Relaxed structures: amorphous SiO2/HfO2 with an oxide layer of 75% U and 25% Sr

Each slab has the added oxide between SiO2 below and HfO2 above. Learned potentials melted, quenched and relaxed it. DFT then relaxed only its middle, for up to 12 steps.

A slab (Hf24O116Si24Sr2U6), relaxed in r2SCAN:
172
Lattice="10.5 0 0 0 10.5 0 0 0 30" pbc="T T F"
O 3.506 0.895 5.042
O 6.03 0.002 5.169
O 0.724 1.404 5.192
O 8.492 1.073 5.27
O 3.828 8.836 5.481
Si 4.524 10.298 5.705
Si 2.151 1.126 5.925
Si 9.848 1.529 6.049
O 1.508 7.546 6.042
Si 7.138 0.727 6.114
O 7.426 4.479 6.098
O 4.62 3.964 6.154
O 1.972 4.996 6.251
O 9.909 5.659 6.332
O 9.697 3.078 6.456
Si 2.565 8.672 6.525
O 1.912 10.171 6.646
O 6.497 2.115 6.685
Si 0.924 6.165 6.716
O 2.488 2.455 6.82
Si 6.124 3.7 6.757
Si 3.104 3.962 6.821
Si 8.919 4.444 6.804
O 4.598 0.019 7.343
O 7.571 10.186 7.298
O 9.974 0.565 7.362
O 3.237 8.404 7.999
Si 8.942 10.105 8.18
O 6.092 4.233 8.3
O 3.309 4.565 8.286
O 0.801 6.593 8.285
O 8.658 4.427 8.422
O 9.435 8.549 8.415
Si 4.135 9.627 8.628
Si 0.06 7.703 9.324
O 5.41 8.88 9.307
Si 7.324 4.239 9.352
O 8.78 0.286 9.625
Si 2.727 5.164 9.642
O 3.473 0.103 9.727
O 7.446 2.757 9.984
O 1.131 8.431 10.203
O 3.399 6.378 10.269
O 9.587 6.811 10.307
O 1.705 4.253 10.464
O 6.94 5.199 10.611
Si 5.882 8.667 10.831
O 5.172 1.769 10.877
O 7.466 8.901 10.909
Si 4.172 0.531 11.126
Si 8.368 10.225 11.061
Si 6.706 2.131 11.252
O 5.642 7.241 11.512
O 4.941 9.697 11.695
O 7.435 0.805 11.779
Si 9.588 6.467 11.873
O 10.147 4.965 12.037
Si 6.651 6.056 11.983
Sr 2.588 7.692 12.037
O 9.641 9.938 11.961
Si 1.153 4.329 12.061
O 3.061 0.894 12.207
O 0.961 2.753 12.522
O 6.825 3.109 12.516
O 8.101 6.561 12.485
O 10.472 7.546 12.78
O 2.072 5.301 12.923
Si 10.218 9.111 13.204
O 5.914 5.574 13.348
O 1.201 9.803 13.45
U 1.835 1.332 13.798
Si 7.084 2.575 14.028
O 8.523 1.892 14.345
O 2.859 2.85 14.272
O 9.273 9.292 14.498
O 5.812 1.761 14.551
O 3.39 7.783 14.811
O 7.268 3.951 14.886
Si 6.124 5.125 14.91
O 3.283 0.475 15.219
O 0.143 3.791 15.228
O 4.722 4.445 15.382
Sr 2.286 5.235 15.365
O 0.408 1.005 15.499
Hf 4.403 2.451 15.813
O 0.779 8.381 15.822
O 6.701 6.189 15.982
U 9.496 2.581 16.099
U 3.033 8.985 16.208
U 10.009 9.607 16.472
O 8.757 0.46 16.841
O 2.662 3.038 16.869
O 8.548 4.134 17.207
O 5.399 2.532 17.436
O 1.915 10.04 17.444
O 2.575 7.635 17.524
O 9.014 7.977 17.501
Hf 7.889 6.1 17.605
O 5.081 8.621 17.6
O 1.377 5.071 17.854
O 10.306 2.431 17.988
U 2.013 3.56 18.714
O 6.865 4.813 19.026
O 3.914 4.761 19.108
O 9.248 5.69 19.076
O 7.167 7.338 19.135
O 10.46 9.916 19.1
O 3.533 2.276 19.283
O 7.285 2.276 19.28
Hf 5.443 3.223 19.298
Hf 8.9 3.538 19.28
Hf 1.898 8.81 19.264
O 3.693 10.073 19.3
O 7.254 9.866 19.371
U 5.359 8.693 19.487
Hf 8.971 8.456 19.68
O 0.474 7.532 19.863
O 3.386 7.592 19.916
O 0.302 3.903 19.96
Hf 7.294 0.845 20.741
O 9.126 1.864 20.732
Hf 0.149 0.631 20.824
Hf 3.529 0.874 20.816
O 1.723 1.818 20.796
O 5.408 1.765 20.847
Hf 3.834 5.844 20.794
Hf 10.497 5.775 20.766
Hf 7.188 5.915 20.79
O 5.529 7.119 21.002
O 5.459 4.541 21.247
O 1.981 5.143 21.166
O 8.803 7.142 21.194
O 1.885 9.765 21.174
O 5.411 9.762 21.241
O 8.718 4.506 21.256
O 8.946 9.83 21.28
O 0.155 0.48 22.912
O 3.65 0.478 22.916
O 7.154 0.479 22.918
O 0.156 5.729 22.908
O 3.641 5.729 22.909
O 7.146 5.728 22.904
O 0.155 3.202 23.111
O 3.653 3.202 23.109
O 7.157 3.203 23.106
O 0.149 8.454 23.104
O 3.649 8.453 23.11
O 7.15 8.453 23.101
Hf 1.904 4.32 23.397
Hf 5.403 4.319 23.39
Hf 8.907 4.317 23.393
Hf 1.899 9.57 23.397
Hf 5.401 9.57 23.4
Hf 8.901 9.57 23.396
Hf 0.155 1.731 24.5
Hf 3.655 1.733 24.5
Hf 7.156 1.736 24.5
Hf 0.149 6.984 24.494
Hf 3.647 6.98 24.494
Hf 7.148 6.983 24.489
O 1.902 0.439 24.872
O 5.404 0.44 24.873
O 8.908 0.44 24.87
O 1.906 2.882 24.927
O 5.407 2.882 24.92
O 8.905 2.883 24.927
O 1.9 5.69 24.871
O 5.396 5.689 24.859
O 8.9 5.692 24.86
O 1.896 8.133 24.924
O 5.401 8.13 24.922
O 8.897 8.132 24.921

A slab (Hf24O116Si24Sr2U6), relaxed in r2SCAN:
172
Lattice="10.5 0 0 0 10.5 0 0 0 30" pbc="T T F"
O 4.682 3.587 5.173
O 3.889 1.062 5.257
O 7.399 4.626 5.285
O 5.248 6.187 5.251
O 4.439 8.883 5.347
O 2.062 2.992 5.61
O 0.279 1.008 5.69
Si 5.783 4.693 5.668
Si 3.622 2.554 5.896
O 9.86 3.636 5.861
O 8.658 9.953 5.946
O 9.553 6.292 6.019
Si 5.192 7.603 6.045
Si 4.602 10.347 6.055
O 6.201 0.14 6.222
Si 0.587 2.57 6.182
Si 8.778 4.847 6.186
O 6.732 8.081 6.322
O 0.325 8.695 6.457
Si 10.162 10.208 6.487
Si 7.301 9.563 6.725
Si 10.303 7.266 7.111
O 5.727 4.439 7.261
O 4.367 7.405 7.416
O 3.867 2.398 7.516
O 4.069 10.345 7.6
O 8.222 4.952 7.732
O 1.017 6.368 7.727
O 0.714 2.523 7.797
O 10.142 0.188 8.041
O 7.586 9.566 8.327
Si 6.739 4.906 8.419
O 9.318 7.638 8.355
Si 4.22 1.172 8.542
Si 10.347 1.604 8.809
Si 4.479 6.776 8.889
O 5.978 6.198 9.009
O 8.883 2.226 9.102
O 3.198 5.779 9.072
Si 1.584 5.967 9.198
O 5.62 1.255 9.344
Si 8.499 8.634 9.294
O 3.097 1.317 9.697
O 7.028 4.018 9.708
O 0.9 4.733 9.962
O 1.177 7.222 10.126
O 1.806 9.633 10.091
O 0.572 1.455 10.227
O 4.36 7.763 10.209
O 9.714 9.235 10.215
Si 8.178 3.049 10.327
O 7.593 7.876 10.409
Si 1.933 0.668 10.549
Si 0.657 8.631 10.59
Si 6.088 1.113 10.951
O 7.026 10.269 11.012
O 9.333 3.745 11.186
O 7.272 2.174 11.307
Si 0.269 4.466 11.481
Si 7.222 8.851 11.681
Si 4.532 7.702 11.819
O 4.875 1.169 11.94
O 2.03 0.644 12.179
O 10.241 5.882 12.183
O 0.616 8.573 12.252
O 1.316 3.77 12.435
O 4.748 6.18 12.383
O 5.842 8.436 12.384
O 3.333 8.528 12.582
O 8.372 8.622 12.792
Sr 3.375 2.635 12.994
O 7.311 5.894 13.329
Hf 9.025 6.853 13.297
U 1.812 9.533 13.55
Si 5.742 5.602 13.551
O 5.323 4.054 13.822
O 2.357 6.422 13.797
O 10.446 9.907 14.479
O 2.358 0.39 14.836
O 10.094 7.19 14.973
O 5.343 6.107 15.069
O 2.948 4.058 15.258
O 4.819 2.036 15.354
O 9.034 3.649 15.361
U 1.631 6.048 15.359
O 2.03 8.357 15.603
O 7.763 8.583 15.843
U 4.734 4.117 15.965
O 4.52 9.8 15.958
O 8.759 0.703 16.088
U 9.448 9.289 16.119
Si 4.981 0.805 16.37
O 6.558 3.885 16.565
O 0.538 5.425 16.739
Sr 5.583 7.791 16.686
Hf 2.502 9.938 16.726
U 8.553 2.732 16.836
O 3.335 5.994 16.839
O 6.419 0.88 17.099
O 0.48 10.167 17.221
O 3.726 1.066 17.438
O 10.306 2.26 17.505
O 4.494 4.062 18.45
O 9.202 7.233 18.432
O 8.955 4.426 18.595
O 8.722 9.774 18.63
O 1.677 7.04 18.72
O 2.551 9.425 18.659
O 5.168 6.79 18.823
Hf 3.452 5.813 18.939
U 0.007 5.857 18.904
O 5.308 9.519 18.902
Hf 6.905 0.276 18.992
O 8.297 1.872 19.01
O 1.602 4.478 18.955
Hf 10.325 0.745 19.051
O 1.755 1.384 19.201
Hf 3.68 0.613 19.466
O 5.579 1.603 19.672
Hf 5.073 3.432 20.318
Hf 1.84 8.425 20.347
Hf 8.774 8.41 20.308
Hf 1.689 3.068 20.424
Hf 8.744 3.423 20.371
Hf 5.334 8.103 20.368
O 7.169 7.331 20.511
O 10.33 2.119 20.56
O 3.434 7.231 20.577
O 0.008 7.276 20.603
O 0.083 9.851 20.606
O 3.464 2.155 20.773
O 6.922 4.196 20.78
O 3.463 4.649 20.801
O 10.367 4.624 20.826
O 7.167 9.909 20.824
O 3.462 9.776 20.932
O 1.73 3.413 22.489
O 5.229 3.413 22.489
O 8.724 3.414 22.492
O 1.74 8.663 22.486
O 5.241 8.662 22.49
O 8.735 8.665 22.486
O 1.732 0.692 22.679
O 5.234 0.691 22.686
O 8.733 0.695 22.683
O 1.734 5.941 22.683
O 5.236 5.942 22.686
O 8.735 5.942 22.684
Hf 3.484 4.829 22.97
Hf 6.983 4.827 22.974
Hf 10.483 4.829 22.972
Hf 3.483 10.078 22.969
Hf 6.984 10.078 22.972
Hf 10.483 10.08 22.965
Hf 1.73 2.164 24.073
Hf 5.23 2.166 24.075
Hf 8.73 2.164 24.076
Hf 1.737 7.416 24.071
Hf 5.238 7.415 24.076
Hf 8.737 7.415 24.073
O 3.479 3.463 24.447
O 6.973 3.46 24.45
O 10.475 3.46 24.446
O 3.488 8.714 24.447
O 6.989 8.711 24.448
O 10.486 8.711 24.438
O 3.478 1.02 24.495
O 6.982 1.018 24.5
O 10.482 1.017 24.496
O 3.485 6.272 24.495
O 6.987 6.268 24.501
O 10.487 6.269 24.5

A slab (Hf24O116Si24Sr2U6), relaxed in r2SCAN:
172
Lattice="10.5 0 0 0 10.5 0 0 0 30" pbc="T T F"
O 6.951 3.549 5.135
O 6.337 0.711 5.205
O 4.456 2.57 5.506
O 8.089 6.135 5.461
O 9.718 8.455 5.518
Si 6.037 2.273 5.647
O 7.079 8.586 5.687
O 1.895 8.942 5.669
O 0.237 0.528 5.812
O 2.039 2.406 6.142
Si 7.242 4.876 6.107
Si 8.378 7.651 6.053
Si 0.393 9.435 6.111
Si 6.135 9.835 6.126
O 3.613 6.975 6.197
O 4.548 9.423 6.177
O 5.799 5.492 6.501
Si 3.227 8.515 6.524
O 9.952 2.892 6.633
Si 0.662 1.818 6.718
Si 3.451 2.865 6.761
O 3.433 4.455 7.043
Si 4.321 5.8 7.067
O 6.229 2.314 7.244
O 8.01 4.345 7.452
O 8.595 7.397 7.64
O 6.647 10.227 7.624
O 0.296 9.447 7.724
Si 8.977 3.139 7.916
O 2.76 8.645 8.098
Si 6.831 1.205 8.245
O 3.767 2.085 8.179
O 0.946 1.65 8.329
O 8.358 1.677 8.347
O 4.397 6.359 8.564
Si 1.286 8.733 8.786
O 0.512 7.299 8.962
Si 9.361 7.473 9.1
O 9.856 3.491 9.228
O 5.972 1.452 9.554
Si 4.557 2.269 9.596
Si 0.296 2.233 9.703
O 4.795 3.883 9.817
O 2.47 5.04 9.777
Si 4.06 5.37 9.842
O 9.055 8.977 9.788
O 8.791 6.434 10.188
O 1.098 9.508 10.209
O 9.967 1.045 10.391
Si 10.069 9.967 10.644
O 1.368 2.832 10.74
O 3.858 1.406 10.799
Si 1.838 4.33 11.101
O 4.388 6.222 11.205
O 0.655 5.282 11.636
Sr 6.81 8.336 11.915
O 8.924 3.78 11.955
Si 4.647 0.805 12.1
O 6.253 1.28 12.122
O 3.037 4.31 12.188
U 9.196 5.527 12.162
O 9.534 9.828 12.164
O 7.056 5.788 12.274
O 4.711 9.753 12.553
Si 3.71 5.722 12.666
O 9.365 7.425 12.851
O 2.608 6.697 13.275
O 4.318 1.758 13.424
Si 9.963 8.93 13.459
Si 5.984 1.963 13.604
O 6.468 3.479 13.601
Si 6.451 5.075 13.619
O 1.056 8.965 13.568
O 4.941 5.602 13.708
O 6.742 8.326 14.289
O 2.592 3.654 14.692
O 7.672 5.487 14.667
O 6.428 0.943 14.75
O 9.197 9.207 14.816
Hf 5.241 9.568 14.767
U 2.015 7.76 15.05
O 4.073 7.901 15.315
O 0.793 1.309 15.373
O 9.915 4.192 15.384
O 0.086 6.95 15.395
O 3.412 10.423 15.441
U 2.448 2.13 15.69
Hf 8.208 7.62 15.753
Si 8.418 4.523 15.895
O 5.091 4.695 16.236
O 7.458 3.347 16.262
O 2.334 6.095 16.314
O 4.59 2.204 16.496
O 1.75 8.841 16.67
O 5.587 9.92 16.675
Hf 0.486 5.29 16.765
O 6.438 7.101 16.753
O 8.77 5.722 16.969
U 6.375 1.645 17.14
O 1.606 3.684 17.228
U 4.547 6.106 17.16
O 8.02 0.886 17.373
Sr 10.288 10.473 17.386
O 2.293 0.969 17.541
O 8.533 8.429 17.457
U 3.636 9.967 17.635
O 3.741 7.591 18.027
O 4.733 0.724 18.7
Hf 7.269 7.43 18.758
O 0.556 5.617 18.851
O 5.874 5.864 18.926
O 6.414 2.522 18.967
O 0.332 2.143 19.097
O 0.637 8.719 19.092
O 6.02 8.833 19.104
O 3.212 5.303 19.233
Hf 1.804 3.535 19.31
Hf 1.996 7.267 19.571
O 3.169 9.398 19.567
O 8.829 0.099 20.042
O 3.32 2.593 20.029
O 8.756 7.165 20.151
Hf 5.132 2.04 20.462
Hf 9.713 1.807 20.629
O 8.855 3.732 20.55
Hf 9.982 9.091 20.638
Hf 9.819 5.396 20.671
Hf 4.782 5.607 20.651
Hf 4.858 8.925 20.699
O 3.497 7.271 20.878
O 0.91 4.01 21.075
O 0.745 7.168 21.148
O 0.57 0.245 21.215
O 5.722 0.23 21.184
O 5.703 3.864 21.163
O 6.003 7.22 21.16
O 4.748 2.017 22.79
O 10 2.016 22.784
O 4.749 5.516 22.791
O 10 5.517 22.785
O 4.75 9.016 22.79
O 10 9.016 22.786
O 2.027 2.011 22.986
O 7.275 2.012 22.986
O 2.027 5.512 22.984
O 7.276 5.513 22.985
O 2.028 9.012 22.982
O 7.278 9.011 22.986
Hf 0.915 0.261 23.269
Hf 6.164 0.261 23.275
Hf 0.915 3.762 23.269
Hf 6.163 3.762 23.274
Hf 0.914 7.261 23.268
Hf 6.164 7.262 23.274
Hf 3.5 2.01 24.375
Hf 8.752 2.011 24.37
Hf 3.499 5.511 24.374
Hf 8.751 5.511 24.371
Hf 3.499 9.01 24.373
Hf 8.752 9.01 24.372
O 4.795 0.263 24.747
O 10.047 0.265 24.742
O 4.796 3.763 24.748
O 10.047 3.763 24.741
O 4.795 7.264 24.748
O 10.048 7.264 24.743
O 2.355 0.261 24.797
O 7.607 0.261 24.798
O 2.354 3.762 24.797
O 7.607 3.762 24.797
O 2.354 7.261 24.796
O 7.606 7.261 24.799

A slab (Hf24O116Si24Sr2U6), relaxed in r2SCAN:
172
Lattice="10.5 0 0 0 10.5 0 0 0 30" pbc="T T F"
O 7.549 8.555 5.092
O 10.416 8.448 5.229
O 9.002 6.321 5.273
O 5.518 10.246 5.436
O 6.22 2.295 5.624
Si 8.935 7.883 5.633
O 3.552 1.296 5.733
O 8.865 1.651 5.817
O 2.268 9.375 5.845
O 2.024 6.709 5.886
O 0.997 1.225 5.962
O 0.493 4.634 6.032
Si 5.123 1.172 6.114
O 8.237 4.099 6.083
Si 1.264 8.144 6.132
Si 6.49 9.203 6.171
Si 7.66 2.62 6.335
Si 9.44 5.14 6.301
Si 2.34 0.419 6.368
Si 10.136 1.412 6.787
Si 1.809 5.321 6.752
O 5.609 8.139 7.026
O 3.163 4.462 7.054
O 8.773 8.165 7.242
O 7.305 10.165 7.219
O 9.89 0.076 7.665
O 0.75 8.021 7.682
O 5.156 1.197 7.752
O 10.246 2.674 7.815
O 9.471 5.821 7.779
O 7.465 2.416 7.94
Si 8.641 9.618 7.944
O 2.434 0.303 7.977
O 1.423 5.681 8.305
Si 4.047 4.688 8.446
O 5.323 3.706 8.452
O 4.529 6.225 8.458
Si 0.167 6.698 8.478
Si 5.025 7.752 8.502
Si 6.013 2.256 8.649
O 3.753 8.69 8.919
Si 2.885 10.027 9.312
Si 10.177 2.667 9.454
O 6.286 7.724 9.514
O 8.35 9.419 9.506
O 3.207 3.931 9.676
O 1.192 2.327 9.928
O 9.653 4.106 10.025
O 0.043 7.244 10.002
O 3.436 0.912 10.125
O 9.207 1.597 10.193
O 6.102 2.039 10.231
Si 2.734 2.47 10.345
O 1.761 9.345 10.262
Si 7.161 8.764 10.402
O 6.024 9.84 10.809
Si 1.264 7.912 10.909
O 2.369 6.748 11.117
Si 9.401 4.447 11.603
O 7.917 8.131 11.658
Si 9.067 1.488 11.836
U 5.463 0.998 11.908
O 3.045 2.704 11.892
O 8.344 5.604 11.913
O 0.426 4.825 12.093
O 7.607 0.936 12.338
O 8.869 3.102 12.361
U 2.399 5.008 12.427
O 0.818 8.382 12.398
O 10.302 0.874 12.544
O 4.115 5.357 12.805
Si 8.122 6.982 12.78
O 4.344 10.399 12.85
Sr 1.839 0.255 13.386
O 5.761 2.292 13.475
O 9.462 7.126 13.688
O 6.865 7.055 13.77
Si 0.472 7.694 13.867
O 2.048 3.881 14.143
O 1.591 6.5 14.124
U 7.505 2.446 14.627
O 6.983 4.609 14.722
O 8.421 0.317 14.967
O 0.512 8.873 14.955
O 3.016 0.661 15.375
O 9.113 3.043 15.506
U 6.13 6.086 15.547
O 4.098 4.928 15.611
U 2.224 4.932 15.919
O 6.424 2.244 16.072
O 5.164 7.496 16.12
O 0.561 1.166 16.191
O 0.395 4.772 16.424
U 9.469 10.102 16.36
Si 2.203 1.281 16.55
O 2.089 2.874 17.026
O 7.81 9.1 17.105
O 7.274 5.796 17.233
Hf 10.168 2.878 17.366
O 2.661 6.172 17.495
O 8.64 1.44 17.568
O 0.032 9.409 17.689
Sr 2.494 8.745 17.807
O 2.68 0.691 18.024
O 8.881 3.746 18.746
O 0.34 1.517 18.878
O 6.134 0.423 18.988
O 0.923 3.999 19.036
Hf 7.282 9.079 18.985
O 6.075 7.344 19.053
O 6.385 3.801 19.174
O 3.5 3.922 19.177
O 1.129 7.278 19.203
Hf 7.586 2.01 19.276
Hf 2.257 2.289 19.269
Hf 7.458 5.674 19.253
Hf 2.196 5.58 19.417
O 8.612 7.631 19.468
O 8.531 10.443 19.82
O 3.877 9.112 20.061
Hf 4.962 0.286 20.6
Hf 10.224 0.551 20.582
O 3.739 1.864 20.561
Hf 4.973 3.822 20.573
Hf 10.069 3.871 20.596
O 8.974 5.532 20.645
O 3.704 5.936 20.642
Hf 10.251 7.34 20.576
Hf 4.933 7.494 20.669
O 8.914 2.219 20.834
O 6.223 5.613 21.027
O 0.547 9.218 21.029
O 6.214 2.101 21.069
O 1.089 2.214 21.104
O 0.959 5.581 21.116
O 6.281 9.135 21.1
O 5.051 0.403 22.739
O 10.302 0.401 22.73
O 5.046 3.906 22.741
O 10.298 3.909 22.731
O 5.047 7.403 22.74
O 10.298 7.402 22.73
O 2.328 0.398 22.929
O 7.576 0.401 22.931
O 2.326 3.898 22.932
O 7.573 3.902 22.936
O 2.326 7.398 22.935
O 7.575 7.401 22.936
Hf 1.216 2.147 23.215
Hf 6.463 2.15 23.224
Hf 1.212 5.648 23.218
Hf 6.461 5.652 23.226
Hf 1.215 9.147 23.215
Hf 6.464 9.151 23.224
Hf 3.798 0.397 24.322
Hf 9.052 0.399 24.316
Hf 3.796 3.897 24.325
Hf 9.05 3.901 24.318
Hf 3.798 7.397 24.325
Hf 9.052 7.399 24.319
O 2.651 2.146 24.746
O 7.906 2.15 24.746
O 5.094 2.151 24.696
O 10.346 2.153 24.684
O 2.65 5.645 24.747
O 5.091 5.652 24.699
O 7.904 5.651 24.749
O 10.344 5.653 24.692
O 2.651 9.149 24.746
O 5.093 9.15 24.695
O 10.346 9.149 24.687
O 7.905 9.152 24.747

A slab (Hf24O116Si24Sr2U6), relaxed in r2SCAN:
172
Lattice="10.5 0 0 0 10.5 0 0 0 30" pbc="T T F"
O 5.884 4.93 5.145
O 6.747 2.186 5.231
O 7.482 9.965 5.297
O 4.007 6.961 5.429
O 6.456 7.503 5.443
O 4.28 2.982 5.594
O 2.08 8.963 5.637
O 2.395 1.121 5.713
Si 5.82 3.424 5.801
O 1.711 3.65 5.797
O 1.597 6.34 5.767
Si 5.43 6.338 5.872
Si 7.099 0.85 6.098
Si 2.645 7.499 6.119
Si 7.484 8.54 6.109
Si 2.865 2.581 6.234
O 9.919 5.189 6.216
O 8.898 7.745 6.156
Si 1.023 4.974 6.408
Si 1.762 10.338 6.468
O 0.201 0.15 6.797
O 5.765 0.5 6.997
Si 9.241 6.435 7.046
O 8.332 1.097 7.117
O 6.34 3.605 7.342
O 5.428 6.012 7.488
O 7.943 5.783 7.737
O 2.886 7.628 7.724
O 7.07 8.876 7.657
O 3.097 2.569 7.833
Si 9.657 0.679 7.928
O 2.472 10.2 7.912
O 1.308 4.886 8.01
Si 6.574 5.019 8.124
O 10.321 6.966 8.167
Si 6.027 9.979 8.248
Si 3.154 8.936 8.645
O 10.076 2.051 8.722
O 4.735 9.194 8.775
O 9.552 9.98 9.008
Si 0.417 5.73 9.082
Si 3.027 2.49 9.443
O 9.912 4.532 9.54
O 6.625 0.061 9.617
O 6.408 4.888 9.721
Si 0.01 3.065 9.928
O 4.366 3.274 9.9
O 1.647 3.116 10.023
O 3.19 1.032 10.127
O 7.037 2.46 10.217
O 2.578 8.967 10.163
Si 5.844 3.539 10.447
O 0.994 6.419 10.406
Si 9.889 9.996 10.603
Si 7.188 0.944 10.83
O 0.777 0.299 10.854
Si 2.348 10.398 10.934
O 8.631 0.323 11.239
O 10.118 8.538 11.224
O 9.934 2.762 11.4
Si 0.014 7 11.607
O 9.207 6.195 11.899
O 5.686 3.868 12.03
O 6.351 1.076 12.218
O 2.835 10.331 12.449
Sr 7.168 5.833 12.719
O 1.057 6.781 12.898
Si 9.682 2.877 13.003
O 8.116 3.323 13.264
O 0.215 4.044 13.595
O 9.964 1.471 13.734
U 6.077 2.551 13.695
O 5.006 9.57 13.714
Si 3.685 10.494 13.822
O 4.183 1.565 13.962
O 3.711 6.11 14.122
O 7.566 9.669 14.132
O 10.459 8.945 14.158
U 1.61 5.436 14.285
O 6.198 7.392 14.421
O 5.88 4.365 14.662
Si 6.184 9.018 14.683
U 9.445 10.217 14.928
O 2.811 9.931 15.051
O 6.572 1.847 15.404
O 2.557 4.126 15.39
O 1.542 6.867 15.607
U 4.91 6.061 15.659
O 5.883 9.384 16.241
O 8.698 0.925 16.293
O 8.613 8.512 16.345
O 0.605 10.456 16.39
Hf 2.048 8.82 16.486
O 3.857 7.67 16.638
O 0.876 2.927 16.821
O 6.238 6.252 16.851
Hf 3.015 3.106 17.312
O 4.732 2.219 17.364
Hf 6.779 2.072 17.495
O 3.937 4.915 17.458
O 0.362 8.064 17.605
U 10.424 1.57 17.73
O 8.697 3.082 17.744
Hf 5.035 8.745 17.946
O 3.111 9.615 18.058
U 9.03 8.236 18.177
O 9.63 0.05 18.641
O 1.92 1.318 18.554
O 6.762 0.573 18.695
O 7.088 8.45 18.734
O 8.139 6.162 18.942
O 6.683 3.459 19.059
O 2.193 6.934 19.133
O 2.578 3.759 19.182
O 5.071 7.05 19.184
Hf 3.602 5.602 19.352
Hf 8.66 4.287 19.471
O 10.102 2.63 19.877
O 4.733 9.554 19.927
Hf 2.999 0.121 19.969
O 9.841 8.137 20.104
O 10.417 5.199 20.179
Hf 6.702 6.84 20.333
Hf 6.324 0.042 20.582
O 4.711 1.511 20.597
Hf 0.972 7.016 20.608
Hf 1.228 3.528 20.658
O 4.993 5.029 20.694
Hf 5.788 3.212 20.806
Sr 10.1 0.155 20.941
O 2.01 9.05 20.968
O 7.55 5.019 21.128
O 2.02 1.665 21.168
O 7.383 1.748 21.201
O 2.254 5.322 21.2
O 7.253 8.729 21.195
O 0.936 3.483 22.818
O 6.187 3.483 22.812
O 0.938 6.982 22.808
O 6.189 6.984 22.805
O 0.94 10.496 22.808
O 6.191 10.493 22.81
O 3.461 3.482 23.012
O 8.712 3.487 23.015
O 3.461 6.98 22.996
O 8.712 6.988 23.003
O 3.464 10.486 22.999
O 8.715 10.49 23.006
Hf 2.345 1.734 23.298
Hf 7.596 1.737 23.3
Hf 2.344 5.231 23.297
Hf 7.597 5.236 23.294
Hf 2.349 8.734 23.285
Hf 7.599 8.738 23.293
Hf 4.932 3.481 24.395
Hf 10.18 3.486 24.401
Hf 4.929 6.981 24.384
Hf 10.181 6.987 24.39
Hf 4.931 10.483 24.389
Hf 10.184 10.487 24.393
O 0.972 1.733 24.772
O 3.781 1.729 24.824
O 6.22 1.735 24.769
O 9.033 1.736 24.828
O 0.971 5.238 24.769
O 3.782 5.236 24.821
O 6.22 5.235 24.761
O 9.031 5.241 24.823
O 0.972 8.738 24.752
O 3.782 8.731 24.81
O 6.22 8.734 24.757
O 9.033 8.737 24.821
